Relaxed crystal structures

Fe4Co8Ga3Ge (R-3m), relaxed in r2SCAN:
{"group": "R-3m", "cell": {"a": 4.014, "c": 39.336}, "sites": [["Fe", "6c", 0, 0, 0.1243], ["Fe", "6c", 0, 0, 0.3749], ["Co", "6c", 0, 0, 0.0626], ["Co", "6c", 0, 0, 0.187], ["Co", "6c", 0, 0, 0.3126], ["Co", "6c", 0, 0, 0.4382], ["Ga", "3a", 0, 0, 0], ["Ga", "6c", 0, 0, 0.2501], ["Ge", "3b", 0, 0, 0.5]]}

Fe5Ni2 (C2/m), relaxed in PBEsol:
{"group": "C2/m", "cell": {"a": 7.699, "b": 3.422, "c": 5.584, "beta": 99.41}, "sites": [["Fe", "2a", 0, 0, 0], ["Fe", "4i", 0.1405, 0, 0.4218], ["Fe", "4i", 0.4335, 0, 0.2936], ["Ni", "4i", 0.2852, 0, 0.857]]}
